Relaxed surfaces of CuS2 (Pa-3)

Miller indices refer to the conventional cell with roughly a = 5.8 Å. A slab's termination, or an adsorbate's site, needn't be the most stable one. Unless it was free, the lattice is the bulk crystal's, which may come from another functional.

A (100) slab (8 Cu and 16 S atoms), relaxed in RPBE:
24
Lattice="5.9026 0 0 0 5.9026 0 0 0 24.1745" pbc="T T F"
S 2.314 0.698 7.036
S 0.638 3.649 7.036
Cu 0.112 0.007 7.797
Cu 2.839 2.958 7.797
S 5.305 2.39 8.104
S 3.548 5.341 8.104
S 2.345 2.298 10.069
S 0.606 5.249 10.069
Cu 5.894 2.914 10.606
Cu 2.96 5.865 10.606
S 5.306 0.548 11.214
S 3.548 3.499 11.214
S 2.354 0.548 12.96
S 0.597 3.499 12.96
Cu 2.943 2.914 13.569
Cu 0.008 5.865 13.569
S 5.296 2.298 14.105
S 3.557 5.249 14.105
S 2.354 2.39 16.07
S 0.597 5.341 16.07
Cu 3.064 0.007 16.377
Cu 5.79 2.958 16.377
S 5.265 0.698 17.139
S 3.589 3.649 17.139

A (100) slab with OH added as an adsorbate (16 Cu, 1 H, 1 O and 32 S atoms), relaxed in RPBE with the first 24 atoms held:
50
Lattice="5.9026 5.9026 0 -5.9026 5.9026 0 0 0 24.1745" pbc="T T F"
S 0.638 3.649 5.786
S -3.589 6.601 5.786
S 2.314 6.601 5.786
S 0.638 9.552 5.786
Cu 2.839 2.958 6.547
Cu -5.79 5.909 6.547
Cu 0.112 5.909 6.547
Cu 2.839 8.861 6.547
S -0.597 2.39 6.854
S -2.354 5.341 6.854
S 3.548 5.341 6.854
S -0.597 8.292 6.854
S 0.606 5.249 8.819
S -3.557 8.2 8.819
S 2.345 8.2 8.819
S 0.606 11.151 8.819
Cu -0.008 2.914 9.356
Cu -2.943 5.865 9.356
Cu 2.96 5.865 9.356
Cu -0.008 8.817 9.356
S -2.354 3.499 9.964
S -0.597 6.45 9.964
S 5.306 6.45 9.964
S -2.354 9.402 9.964
S -3.521 6.453 11.738
S 0.633 9.378 11.737
S 0.599 3.528 11.788
S 2.349 6.423 11.765
Cu -0.025 5.863 12.171
Cu 2.953 8.786 12.335
Cu -5.884 5.891 12.355
Cu -2.931 8.794 12.356
S -0.611 2.33 12.933
S -2.286 5.246 12.868
S 3.547 5.231 12.926
S -0.555 8.147 12.888
S -5.25 5.445 14.789
S -3.333 8.18 14.81
S 2.289 8.229 14.838
Cu 0.085 9.082 14.967
Cu -2.841 5.812 15.141
Cu -0.225 2.875 15.278
Cu 3.13 5.781 15.283
S 0.766 5.001 15.598
S -2.073 9.432 15.841
S -2.408 3.605 15.932
S -0.611 0.687 15.971
S -0.613 6.335 16.261
O -0.763 6.183 17.937
H -1.32 5.4 18.12

A (100) slab with OH added as an adsorbate (16 Cu, 1 H, 1 O and 32 S atoms), relaxed in RPBE with the first 24 atoms held:
50
Lattice="5.9026 5.9026 0 -5.9026 5.9026 0 0 0 24.1745" pbc="T T F"
S 0.638 3.649 5.786
S -3.589 6.601 5.786
S 2.314 6.601 5.786
S 0.638 9.552 5.786
Cu 2.839 2.958 6.547
Cu -5.79 5.909 6.547
Cu 0.112 5.909 6.547
Cu 2.839 8.861 6.547
S -0.597 2.39 6.854
S -2.354 5.341 6.854
S 3.548 5.341 6.854
S -0.597 8.292 6.854
S 0.606 5.249 8.819
S -3.557 8.2 8.819
S 2.345 8.2 8.819
S 0.606 11.151 8.819
Cu -0.008 2.914 9.356
Cu -2.943 5.865 9.356
Cu 2.96 5.865 9.356
Cu -0.008 8.817 9.356
S -2.354 3.499 9.964
S -0.597 6.45 9.964
S 5.306 6.45 9.964
S -2.354 9.402 9.964
S -3.543 6.409 11.67
S 0.576 3.496 11.766
S 0.577 9.376 11.8
S 2.306 6.508 11.906
Cu 2.988 8.807 12.177
Cu -0.017 5.83 12.335
Cu -0.014 11.778 12.317
Cu 2.9 2.993 12.363
S -2.337 5.199 12.824
S -0.664 2.293 12.89
S -0.68 8.158 12.894
S 3.54 5.324 13.057
S -5.12 5.406 14.605
S 2.251 2.51 14.826
Cu -2.988 6.175 14.85
S 0.347 5.093 14.985
Cu -0.631 8.321 15.203
Cu -0.019 2.831 15.402
Cu 3.414 5.765 15.429
O 1.636 8.451 15.454
H 1.683 9.425 15.612
S -0.313 0.584 15.941
S -1.032 6.227 16.008
S 3.522 3.581 16.091
S 2.659 7.686 16.651
S -1.74 3.047 16.98

A (100) slab (16 Cu and 32 S atoms), relaxed in RPBE with the first 24 atoms held:
48
Lattice="5.9026 5.9026 0 -5.9026 5.9026 0 0 0 24.1745" pbc="T T F"
S 0.638 3.649 5.786
S -3.589 6.601 5.786
S 2.314 6.601 5.786
S 0.638 9.552 5.786
Cu 2.839 2.958 6.547
Cu -5.79 5.909 6.547
Cu 0.112 5.909 6.547
Cu 2.839 8.861 6.547
S -0.597 2.39 6.854
S -2.354 5.341 6.854
S 3.548 5.341 6.854
S -0.597 8.292 6.854
S 0.606 5.249 8.819
S -3.557 8.2 8.819
S 2.345 8.2 8.819
S 0.606 11.151 8.819
Cu -0.008 2.914 9.356
Cu -2.943 5.865 9.356
Cu 2.96 5.865 9.356
Cu -0.008 8.817 9.356
S -2.354 3.499 9.964
S -0.597 6.45 9.964
S 5.306 6.45 9.964
S -2.354 9.402 9.964
S -3.525 6.452 11.741
S 0.629 9.376 11.741
S 0.601 3.524 11.77
S 2.355 6.432 11.769
Cu -0.02 5.866 12.164
Cu -2.939 8.806 12.358
Cu 2.957 8.792 12.352
Cu 0.023 11.753 12.362
S -0.593 2.321 12.925
S 3.552 5.232 12.923
S -2.29 5.253 12.869
S -0.556 8.141 12.875
S -5.271 5.314 14.808
S -3.466 8.235 14.822
S 2.376 8.253 14.841
Cu -2.766 5.864 15.146
Cu -0.02 8.804 15.147
Cu -0.065 2.928 15.228
Cu 3.075 5.861 15.249
S 0.783 5.161 15.679
S -0.59 0.645 15.921
S -2.291 3.623 15.902
S -2.211 9.464 15.889
S -0.628 6.602 16.081

A (100) slab with O2H added as an adsorbate (16 Cu, 1 H, 2 O and 32 S atoms), relaxed in RPBE with the first 24 atoms held:
51
Lattice="5.9026 5.9026 0 -5.9026 5.9026 0 0 0 24.1745" pbc="T T F"
S 0.638 3.649 5.786
S -3.589 6.601 5.786
S 2.314 6.601 5.786
S 0.638 9.552 5.786
Cu 2.839 2.958 6.547
Cu -5.79 5.909 6.547
Cu 0.112 5.909 6.547
Cu 2.839 8.861 6.547
S -0.597 2.39 6.854
S -2.354 5.341 6.854
S 3.548 5.341 6.854
S -0.597 8.292 6.854
S 0.606 5.249 8.819
S -3.557 8.2 8.819
S 2.345 8.2 8.819
S 0.606 11.151 8.819
Cu -0.008 2.914 9.356
Cu -2.943 5.865 9.356
Cu 2.96 5.865 9.356
Cu -0.008 8.817 9.356
S -2.354 3.499 9.964
S -0.597 6.45 9.964
S 5.306 6.45 9.964
S -2.354 9.402 9.964
S 2.316 6.428 11.73
S 0.569 9.409 11.744
S 0.602 3.469 11.762
S -3.55 6.484 11.789
Cu -2.928 8.815 12.169
Cu -0.003 5.843 12.337
Cu 2.933 8.847 12.356
Cu -0.022 11.746 12.354
S -0.6 2.278 12.918
S 3.502 5.196 12.879
S -2.341 5.288 12.936
S -0.668 8.207 12.878
S 0.652 5.301 14.791
S 2.311 8.403 14.794
S 0.371 11.128 14.802
Cu 2.856 6.131 14.953
Cu -0.1 8.764 15.142
Cu -0.176 2.812 15.272
Cu -2.694 5.836 15.289
S -3.748 7.925 15.633
S 5.008 6.468 15.832
S -0.516 6.554 15.943
S -2.316 3.64 15.964
S -2.385 9.314 16.238
O -2.042 9.09 17.865
O 2.865 3.91 18.752
H 2.33 3.141 19.035

A (100) slab with O2H added as an adsorbate (16 Cu, 1 H, 2 O and 32 S atoms), relaxed in RPBE with the first 24 atoms held:
51
Lattice="5.9026 5.9026 0 -5.9026 5.9026 0 0 0 24.1745" pbc="T T F"
S 0.638 3.649 5.786
S -3.589 6.601 5.786
S 2.314 6.601 5.786
S 0.638 9.552 5.786
Cu 2.839 2.958 6.547
Cu -5.79 5.909 6.547
Cu 0.112 5.909 6.547
Cu 2.839 8.861 6.547
S -0.597 2.39 6.854
S -2.354 5.341 6.854
S 3.548 5.341 6.854
S -0.597 8.292 6.854
S 0.606 5.249 8.819
S -3.557 8.2 8.819
S 2.345 8.2 8.819
S 0.606 11.151 8.819
Cu -0.008 2.914 9.356
Cu -2.943 5.865 9.356
Cu 2.96 5.865 9.356
Cu -0.008 8.817 9.356
S -2.354 3.499 9.964
S -0.597 6.45 9.964
S 5.306 6.45 9.964
S -2.354 9.402 9.964
S 0.538 3.559 11.676
S 2.393 6.434 11.67
S 0.658 9.38 11.728
S -3.591 6.488 11.865
Cu 2.94 2.942 12.309
Cu 0.032 5.911 12.322
Cu 2.957 8.806 12.354
Cu -0.001 11.78 12.359
S 3.606 5.238 12.802
S -0.642 2.363 12.854
S -0.568 8.188 12.856
S -2.421 5.321 13.096
S 2.238 2.542 14.652
S 0.66 5.529 14.737
S 2.643 8.139 14.817
S 0.524 10.969 14.844
Cu 0.07 3.26 14.936
Cu 3.08 5.862 15.14
Cu -0.363 8.826 15.133
Cu -2.966 5.775 15.309
S -2.008 3.452 15.868
S 3.375 3.686 15.915
S -0.554 6.674 15.913
S 5.238 6.297 16.136
O -3.349 6.361 17.046
O 5.247 5.765 17.53
H -3.574 5.62 17.636
